Relaxed structures from a DFT study of interstitial Cu in Ta2O5 (C2/c)

They can include metastable forms and reference structures, such as a clean host or a free molecule. Learned potentials proposed many of the starting structures, and made any amorphous part.

A periodic cell (CuO50Ta20, charge +3, net moment 2 μB), relaxed in HSE06:
71
Lattice="6.4114 -7.3006 0.0282 -7.7548 -2.4335 5.341 -5.068 -7.3006 -5.3974" pbc="T T T"
Ta -0.791 -13.426 -4.091
Ta -3.619 -10.916 -3.979
O -5.401 -6.786 -4.037
Ta -3.594 -6.26 -3.891
O -1.789 -14.941 -3.366
O -1.776 -10.074 -3.369
O 2.058 -11.823 -2.922
O -4.269 -9.443 -2.855
O -0.794 -12.426 -2.556
O -7.197 -10.018 -2.602
O -0.798 -7.554 -2.589
O -3.294 -11.831 -2.054
O 3.117 -9.369 -1.971
O -3.31 -6.929 -2.021
Ta -7.836 -8.56 -1.482
Ta -4.16 -13.396 -1.375
Ta -1.435 -10.929 -1.431
O -6.084 -7.833 -1.365
Ta -1.413 -6.048 -1.448
O 0.344 -10.269 -1.309
Ta -4.311 -8.526 -1.261
O 0.345 -5.355 -1.314
O -6.073 -12.798 -1.193
Ta 2.132 -10.913 -1.23
Ta 2.104 -6.061 -1.174
O -2.517 -14.289 -0.705
O -8.861 -11.837 -0.735
O -2.46 -9.384 -0.7
O 3.986 -6.923 -0.656
O -2.459 -4.521 -0.711
O -4.966 -10.008 -0.164
O -4.95 -5.157 -0.202
O 1.461 -2.709 -0.161
O -5.013 -14.846 -0.07
O 1.477 -7.57 -0.12
O -1.605 -11.923 0.11
O -7.859 -9.498 0.096
O -1.447 -7.021 0.113
O -1.442 -2.163 0.139
O -7.757 -14.245 0.173
O -10.362 -10.107 0.616
O -3.957 -2.797 0.632
Cu -6.049 -13.425 0.704
O -4.15 -12.559 0.7
O -3.959 -7.646 0.656
O 2.507 -5.182 0.681
Ta -8.521 -10.976 1.214
Ta -2.079 -8.498 1.207
Ta -8.55 -6.115 1.245
Ta -2.076 -3.674 1.221
O -6.714 -11.724 1.347
O -0.331 -9.244 1.31
O -6.78 -6.782 1.292
Ta 1.441 -8.582 1.423
Ta -4.998 -6.113 1.351
O -0.319 -4.36 1.368
Ta -4.909 -10.79 1.488
O -3.134 -10.065 1.99
O -9.572 -7.655 1.977
O -3.106 -5.218 1.997
O -5.694 -9.411 2.538
O 0.746 -7.054 2.51
O -5.621 -4.622 2.483
O -2.109 -7.572 2.795
O -8.569 -5.122 2.77
O -4.631 -2.102 3.322
O -4.61 -6.963 3.358
Ta -2.871 -6.089 3.826
Ta -2.764 -10.923 3.959
O -0.99 -10.261 4.02
Ta -5.631 -3.665 4.034

A periodic cell (CuO50Ta20, charge +2, net moment 1 μB), relaxed in HSE06:
71
Lattice="6.4114 -7.3006 0.0282 -7.7548 -2.4335 5.341 -5.068 -7.3006 -5.3974" pbc="T T T"
Ta -0.789 -13.517 -4.236
O -5.385 -6.759 -4.098
Ta -3.569 -10.951 -4.012
Ta -3.597 -6.099 -3.973
Cu 0.475 -11.026 -3.559
O -1.758 -14.936 -3.385
O -1.74 -10.043 -3.425
O -4.229 -9.483 -2.851
O 2.183 -11.889 -2.804
O -0.681 -12.351 -2.724
O -7.156 -9.988 -2.607
O -0.751 -7.557 -2.575
O -3.206 -11.848 -2.052
O 3.155 -9.394 -2.012
O -3.253 -6.956 -2.049
O 0.371 -10.318 -1.474
Ta -7.825 -8.502 -1.492
O -6.053 -12.685 -1.406
Ta -1.495 -10.941 -1.418
O -6.052 -7.807 -1.419
Ta -1.422 -6.07 -1.445
O 0.352 -5.379 -1.37
Ta -4.279 -13.372 -1.289
Ta -4.286 -8.49 -1.315
Ta 2.115 -6.06 -1.289
Ta 2.196 -10.908 -1.172
O -8.837 -11.805 -0.764
O -2.431 -14.263 -0.715
O -2.427 -9.399 -0.71
O 4.004 -6.943 -0.705
O -2.423 -4.516 -0.699
O -4.93 -9.993 -0.181
O -4.925 -5.138 -0.175
O 1.492 -2.689 -0.162
O -4.931 -14.846 -0.149
O 1.506 -7.559 -0.133
O -7.813 -14.283 0.085
O -1.414 -11.921 0.097
O -7.8 -9.437 0.092
O -1.431 -7.028 0.112
O -1.434 -2.155 0.104
O -3.926 -12.499 0.634
O -10.335 -10.061 0.604
O -3.927 -7.649 0.63
O 2.501 -5.211 0.642
O -3.934 -2.77 0.645
Ta -8.555 -10.863 1.17
Ta -2.102 -8.509 1.229
Ta -8.506 -6.134 1.194
Ta -2.043 -3.653 1.241
O -6.736 -11.696 1.254
O -0.326 -9.229 1.281
O -6.727 -6.798 1.28
O -0.283 -4.34 1.324
Ta -4.908 -10.93 1.38
Ta 1.419 -8.522 1.424
Ta -4.958 -6.114 1.374
O -9.517 -7.65 1.947
O -3.117 -10.079 1.961
O -3.093 -5.199 1.968
O -5.633 -9.49 2.507
O 0.801 -7.044 2.55
O -5.606 -4.611 2.486
O -8.504 -5.141 2.743
O -2.101 -7.568 2.794
O -4.594 -6.967 3.314
O -4.593 -2.09 3.317
Ta -2.732 -10.974 3.883
Ta -2.769 -6.03 3.851
O -0.976 -10.255 3.986
Ta -5.611 -3.645 4.028

A periodic cell (CuO50Ta20, charge +1), relaxed in HSE06:
71
Lattice="6.4114 -7.3006 0.0282 -7.7548 -2.4335 5.341 -5.068 -7.3006 -5.3974" pbc="T T T"
Ta -0.778 -13.449 -4.155
O -5.387 -6.781 -4.081
Ta -3.587 -10.954 -3.994
Cu 1.017 -11.05 -3.997
Ta -3.598 -6.13 -3.975
O -1.769 -14.949 -3.394
O -1.762 -10.062 -3.405
O -4.259 -9.469 -2.866
O 2.182 -11.953 -2.753
O -0.761 -12.409 -2.63
O -7.172 -9.996 -2.608
O -0.765 -7.548 -2.581
O -3.255 -11.83 -2.047
O 3.15 -9.393 -2.011
O -3.249 -6.966 -2.049
Ta -1.434 -10.943 -1.454
Ta -7.832 -8.505 -1.484
Ta -1.419 -6.045 -1.455
O -6.059 -12.702 -1.393
O 0.36 -10.265 -1.365
O -6.056 -7.82 -1.4
O 0.358 -5.378 -1.359
Ta -4.267 -13.363 -1.297
Ta -4.274 -8.493 -1.317
Ta 2.134 -6.061 -1.264
Ta 2.149 -10.891 -1.197
O -8.843 -11.819 -0.754
O -2.443 -14.255 -0.722
O -2.433 -9.395 -0.723
O 3.977 -6.967 -0.687
O -2.428 -4.514 -0.694
O -4.921 -9.99 -0.186
O -4.936 -5.13 -0.166
O 1.488 -2.702 -0.155
O -4.929 -14.852 -0.143
O 1.483 -7.566 -0.137
O -7.869 -14.365 0.017
O -1.442 -11.908 0.094
O -7.864 -9.442 0.083
O -1.43 -7.025 0.096
O -1.432 -2.162 0.111
O -3.941 -12.498 0.639
O -10.351 -10.081 0.614
O -3.935 -7.643 0.628
O -3.935 -2.775 0.644
O 2.482 -5.215 0.668
Ta -8.545 -10.92 1.199
Ta -2.086 -8.511 1.199
Ta -8.517 -6.105 1.196
Ta -2.062 -3.66 1.233
O -6.722 -11.549 1.281
O -0.321 -9.226 1.306
O -6.742 -6.789 1.279
O -0.301 -4.347 1.328
Ta -4.887 -10.901 1.391
Ta 1.436 -8.521 1.424
Ta -4.969 -6.118 1.367
O -9.522 -7.643 1.945
O -3.105 -10.066 1.97
O -3.11 -5.203 1.968
O -5.605 -9.452 2.515
O 0.797 -7.044 2.548
O -5.615 -4.615 2.495
O -8.522 -5.126 2.748
O -2.103 -7.557 2.759
O -4.606 -6.96 3.313
O -4.607 -2.099 3.32
Ta -2.78 -6.046 3.846
Ta -2.747 -10.945 3.915
O -0.978 -10.259 4.007
Ta -5.612 -3.653 4.04

A periodic cell (CuO50Ta20, net moment 1 μB), relaxed in HSE06:
71
Lattice="6.4114 -7.3006 0.0282 -7.7548 -2.4335 5.341 -5.068 -7.3006 -5.3974" pbc="T T T"
Ta -0.763 -13.372 -4.127
O -5.416 -6.774 -4.055
Ta -3.634 -6.084 -3.955
Ta -3.667 -10.935 -3.943
O -1.819 -14.925 -3.398
O -1.81 -10.064 -3.372
O 2.104 -11.893 -2.812
O -4.314 -9.47 -2.832
O -0.798 -12.416 -2.556
O -7.207 -9.974 -2.625
O -0.795 -7.527 -2.615
O -3.301 -11.827 -2.025
O 3.114 -9.385 -1.986
O -3.289 -6.947 -2.022
Ta -7.889 -8.458 -1.559
O -6.085 -12.675 -1.366
Ta -1.463 -10.933 -1.446
O 0.316 -10.234 -1.35
O -6.098 -7.821 -1.371
Ta -1.474 -6.057 -1.447
Ta -4.316 -13.377 -1.294
Ta 2.085 -10.918 -1.259
Ta -4.309 -8.496 -1.263
O 0.321 -5.383 -1.338
Ta 2.106 -6.023 -1.16
O -2.464 -14.241 -0.705
O -8.896 -11.829 -0.724
O -2.486 -9.388 -0.698
O 3.948 -6.938 -0.653
O -2.474 -4.508 -0.707
O -4.97 -5.111 -0.165
O -4.96 -14.856 -0.149
O -4.978 -9.973 -0.12
O 1.436 -7.55 -0.102
O 1.429 -2.683 -0.118
O -7.918 -9.494 0.018
O -7.877 -14.321 0.095
O -1.477 -11.871 0.128
O -1.489 -7.029 0.101
O -1.468 -2.148 0.113
O -10.39 -10.068 0.637
O -3.971 -12.501 0.662
O -3.988 -7.616 0.664
O 2.445 -5.182 0.692
O -3.979 -2.767 0.653
Ta -8.572 -10.999 1.195
Ta -2.149 -8.517 1.23
Ta -8.575 -6.038 1.209
Ta -2.115 -3.633 1.212
O -6.775 -11.639 1.302
O -0.378 -9.212 1.321
Cu -6.782 -8.63 1.327
O -6.76 -6.686 1.317
O -0.362 -4.352 1.33
Ta -4.982 -10.987 1.425
Ta 1.399 -8.549 1.432
Ta -4.925 -6.018 1.423
O -9.559 -7.616 1.944
O -3.159 -10.06 1.992
O -3.14 -5.187 1.983
O -5.652 -4.57 2.531
O -5.621 -9.499 2.601
O 0.749 -7.042 2.557
O -2.147 -7.546 2.797
O -8.56 -5.098 2.776
O -4.639 -6.946 3.348
O -4.651 -2.082 3.349
Ta -2.807 -10.904 3.921
Ta -2.787 -6.067 3.924
O -1.028 -10.229 4.029
Ta -5.672 -3.623 4.104

A periodic cell (CuO50Ta20, charge +3, net moment 2 μB), relaxed in DD-RSH-CAM:
71
Lattice="6.4114 -7.3006 0.0282 -7.7548 -2.4335 5.341 -5.068 -7.3006 -5.3974" pbc="T T T"
Ta -0.784 -13.414 -4.098
Ta -3.618 -10.912 -3.972
O -5.397 -6.758 -4.031
Ta -3.59 -6.255 -3.892
O -1.786 -14.926 -3.359
O -1.778 -10.065 -3.363
O 2.058 -11.803 -2.936
O -4.253 -9.452 -2.835
O -0.808 -12.416 -2.571
O -7.214 -10.005 -2.626
O -0.808 -7.548 -2.613
O -3.295 -11.844 -2.06
O 3.115 -9.372 -1.973
O -3.312 -6.932 -2.03
Ta -7.838 -8.565 -1.49
Ta -1.415 -6.054 -1.457
Ta -4.164 -13.403 -1.367
Ta -1.438 -10.932 -1.438
O -6.085 -7.866 -1.364
O 0.342 -10.303 -1.308
Ta -4.31 -8.529 -1.253
O 0.345 -5.389 -1.315
O -6.073 -12.828 -1.17
Ta 2.132 -10.921 -1.234
Ta 2.107 -6.066 -1.168
O -2.526 -14.298 -0.698
O -8.863 -11.848 -0.729
O -2.462 -9.392 -0.691
O -2.462 -4.529 -0.711
O 3.99 -6.924 -0.648
O -4.933 -5.148 -0.183
O -4.953 -9.996 -0.144
O 1.495 -7.558 -0.1
O 1.476 -2.7 -0.141
O -5.017 -14.829 -0.04
O -1.627 -11.932 0.091
O -7.869 -9.514 0.075
O -1.464 -7.031 0.091
O -1.458 -2.172 0.12
O -7.731 -14.233 0.181
O -10.356 -10.103 0.611
O -3.959 -2.788 0.617
Cu -6.044 -13.422 0.702
O -4.181 -12.562 0.705
O -3.959 -7.637 0.651
O 2.514 -5.173 0.672
Ta -8.516 -10.979 1.205
Ta -2.081 -8.492 1.202
Ta -8.558 -6.109 1.239
Ta -2.081 -3.672 1.214
O -6.709 -11.737 1.329
O -0.329 -9.207 1.308
O -6.783 -6.745 1.293
Ta 1.446 -8.577 1.429
Ta -4.995 -6.107 1.359
O -0.32 -4.325 1.361
Ta -4.907 -10.792 1.493
O -3.139 -10.056 1.997
O -9.574 -7.649 1.985
O -3.102 -5.211 2.009
O 0.758 -7.063 2.528
O -5.604 -4.632 2.503
O -5.682 -9.426 2.556
O -2.12 -7.562 2.777
O -8.59 -5.112 2.751
O -4.629 -2.111 3.315
O -4.602 -6.971 3.36
Ta -2.868 -6.097 3.827
Ta -2.766 -10.927 3.954
O -0.99 -10.297 4.018
Ta -5.628 -3.67 4.041

A periodic cell (CuO50Ta20, charge +2, net moment 1 μB), relaxed in DD-RSH-CAM:
71
Lattice="6.4114 -7.3006 0.0282 -7.7548 -2.4335 5.341 -5.068 -7.3006 -5.3974" pbc="T T T"
Ta -0.797 -13.513 -4.238
O -5.387 -6.724 -4.099
Ta -3.56 -10.944 -4.006
Ta -3.597 -6.093 -3.964
Cu 0.479 -11.02 -3.572
O -1.758 -14.929 -3.378
O -1.717 -10.042 -3.428
O 2.176 -11.885 -2.802
O -4.205 -9.492 -2.831
O -0.698 -12.341 -2.75
O -7.17 -9.977 -2.627
O -0.767 -7.541 -2.595
O -3.2 -11.852 -2.056
O -3.259 -6.961 -2.056
O 3.154 -9.406 -2.017
O 0.378 -10.356 -1.494
Ta -7.827 -8.502 -1.503
Ta -1.427 -6.075 -1.451
O -6.052 -12.715 -1.405
Ta -1.494 -10.953 -1.422
O -6.049 -7.842 -1.419
O 0.351 -5.411 -1.367
Ta -4.275 -13.376 -1.281
Ta -4.28 -8.498 -1.305
Ta 2.117 -6.067 -1.281
Ta 2.198 -10.915 -1.161
O -8.836 -11.81 -0.761
O -2.431 -14.269 -0.707
O -2.423 -9.413 -0.705
O 4.004 -6.947 -0.696
O -2.427 -4.523 -0.696
O -4.918 -9.987 -0.159
O -4.91 -5.131 -0.153
O -4.919 -14.831 -0.128
O 1.519 -7.548 -0.112
O 1.511 -2.678 -0.143
O -7.819 -14.28 0.076
O -1.423 -11.931 0.084
O -7.814 -9.441 0.072
O -1.451 -7.041 0.091
O -1.451 -2.167 0.085
O -3.925 -12.489 0.627
O -10.336 -10.05 0.598
O -3.928 -7.645 0.624
O 2.5 -5.204 0.635
O -3.939 -2.762 0.636
Ta -8.559 -10.849 1.162
Ta -2.109 -8.509 1.224
Ta -8.509 -6.131 1.19
Ta -2.046 -3.652 1.234
O -6.744 -11.683 1.262
O -0.327 -9.196 1.285
O -6.727 -6.768 1.283
O -0.278 -4.304 1.324
Ta -4.91 -10.93 1.39
Ta 1.42 -8.519 1.431
Ta -4.952 -6.111 1.384
O -3.123 -10.074 1.969
O -9.522 -7.639 1.955
O -3.089 -5.192 1.977
O -5.621 -9.501 2.527
O -5.591 -4.621 2.504
O 0.818 -7.052 2.569
O -8.521 -5.133 2.728
O -2.117 -7.559 2.772
O -4.597 -6.975 3.31
O -4.592 -2.096 3.31
Ta -2.772 -6.038 3.847
Ta -2.738 -10.977 3.878
O -0.976 -10.291 3.986
Ta -5.605 -3.648 4.031

A periodic cell (CuO50Ta20, charge +1), relaxed in DD-RSH-CAM:
71
Lattice="6.4114 -7.3006 0.0282 -7.7548 -2.4335 5.341 -5.068 -7.3006 -5.3974" pbc="T T T"
Ta -0.786 -13.448 -4.165
O -5.386 -6.736 -4.081
Cu 1.01 -11.045 -4.005
Ta -3.584 -10.949 -3.984
Ta -3.588 -6.127 -3.964
O -1.769 -14.938 -3.388
O -1.755 -10.054 -3.402
O -4.241 -9.477 -2.846
O -0.77 -12.395 -2.658
O 2.196 -11.951 -2.743
O -7.187 -9.985 -2.627
O -0.78 -7.538 -2.601
O -3.253 -11.839 -2.053
O -3.251 -6.973 -2.053
O 3.147 -9.404 -2.017
Ta -1.436 -10.948 -1.461
Ta -7.836 -8.508 -1.495
Ta -1.421 -6.052 -1.461
O -6.063 -12.737 -1.385
O 0.367 -10.303 -1.377
O -6.055 -7.852 -1.402
O 0.358 -5.41 -1.357
Ta -4.263 -13.367 -1.29
Ta -4.271 -8.499 -1.308
Ta 2.135 -6.067 -1.256
Ta 2.158 -10.903 -1.187
O -2.446 -14.263 -0.714
O -8.841 -11.829 -0.748
O -2.43 -9.403 -0.718
O 3.976 -6.977 -0.681
O -2.424 -4.525 -0.686
O -4.907 -9.981 -0.167
O -4.922 -14.833 -0.112
O 1.495 -7.556 -0.116
O -4.919 -5.123 -0.145
O 1.504 -2.693 -0.134
O -7.888 -14.372 -0.002
O -1.455 -11.918 0.072
O -7.877 -9.45 0.061
O -1.446 -7.037 0.077
O -1.447 -2.173 0.092
O -3.946 -12.489 0.634
O -10.349 -10.071 0.608
O -3.936 -7.635 0.621
O -3.937 -2.767 0.636
O 2.48 -5.207 0.66
Ta -8.546 -10.91 1.19
Ta -2.092 -8.51 1.193
Ta -8.521 -6.099 1.188
Ta -2.068 -3.655 1.228
O -6.722 -11.527 1.283
O -0.321 -9.193 1.305
O -6.741 -6.757 1.278
O -0.301 -4.313 1.331
Ta -4.886 -10.895 1.399
Ta 1.441 -8.518 1.431
Ta -4.963 -6.113 1.378
O -3.107 -10.06 1.976
O -9.518 -7.633 1.955
O -3.106 -5.196 1.976
O -5.592 -9.462 2.535
O -5.599 -4.625 2.517
O 0.81 -7.054 2.569
O -2.12 -7.549 2.739
O -8.536 -5.117 2.728
O -4.61 -6.97 3.306
O -4.608 -2.106 3.314
Ta -2.787 -6.055 3.836
Ta -2.753 -10.952 3.907
O -0.98 -10.294 4.007
Ta -5.606 -3.656 4.048

A periodic cell (CuO50Ta20, net moment 1 μB), relaxed in DD-RSH-CAM:
71
Lattice="6.4114 -7.3006 0.0282 -7.7548 -2.4335 5.341 -5.068 -7.3006 -5.3974" pbc="T T T"
Ta -0.768 -13.368 -4.133
O -5.414 -6.738 -4.054
Ta -3.661 -10.93 -3.936
Ta -3.626 -6.078 -3.947
O -1.816 -14.919 -3.386
O -1.809 -10.054 -3.367
O 2.121 -11.901 -2.794
O -4.3 -9.48 -2.812
O -0.813 -12.406 -2.575
O -7.225 -9.967 -2.644
O -0.805 -7.514 -2.642
O -3.304 -11.835 -2.032
O 3.114 -9.394 -1.99
O -3.287 -6.957 -2.029
Ta -7.898 -8.47 -1.559
Ta -1.469 -10.936 -1.456
Ta -1.478 -6.064 -1.456
O -6.086 -12.71 -1.365
O 0.317 -10.267 -1.351
O -6.104 -7.858 -1.366
Ta -4.309 -13.381 -1.285
Ta 2.091 -10.924 -1.252
Ta -4.306 -8.501 -1.255
O 0.326 -5.421 -1.346
Ta 2.116 -6.036 -1.157
O -2.461 -14.249 -0.698
O -8.895 -11.839 -0.719
O -2.486 -9.396 -0.692
O -2.472 -4.519 -0.701
O 3.951 -6.948 -0.645
O -4.945 -14.845 -0.13
O -4.968 -9.961 -0.093
O 1.452 -7.542 -0.083
O -4.957 -5.102 -0.147
O 1.443 -2.675 -0.1
O -7.932 -9.499 0.005
O -7.892 -14.33 0.078
O -1.491 -11.878 0.108
O -1.503 -7.038 0.081
O -1.484 -2.159 0.096
O -10.394 -10.06 0.63
O -3.982 -2.759 0.646
O -3.969 -12.491 0.657
O -3.992 -7.606 0.659
O 2.442 -5.176 0.681
Ta -8.581 -10.993 1.182
Ta -2.155 -8.511 1.222
Ta -8.575 -6.029 1.2
Ta -2.123 -3.63 1.205
O -6.774 -11.595 1.303
O -0.377 -9.177 1.321
Cu -6.781 -8.624 1.327
O -6.762 -6.659 1.316
O -0.363 -4.318 1.329
Ta -4.97 -10.982 1.437
Ta 1.405 -8.542 1.439
Ta -4.928 -6.014 1.429
O -9.551 -7.606 1.95
O -3.153 -10.051 2.001
O -3.144 -5.181 1.989
O -5.637 -4.579 2.55
O -5.606 -9.504 2.614
O 0.765 -7.05 2.576
O -2.163 -7.536 2.777
O -8.574 -5.088 2.758
O -4.642 -6.955 3.341
O -4.655 -2.09 3.341
Ta -2.812 -10.909 3.916
Ta -2.794 -6.073 3.918
O -1.028 -10.263 4.03
Ta -5.667 -3.628 4.112
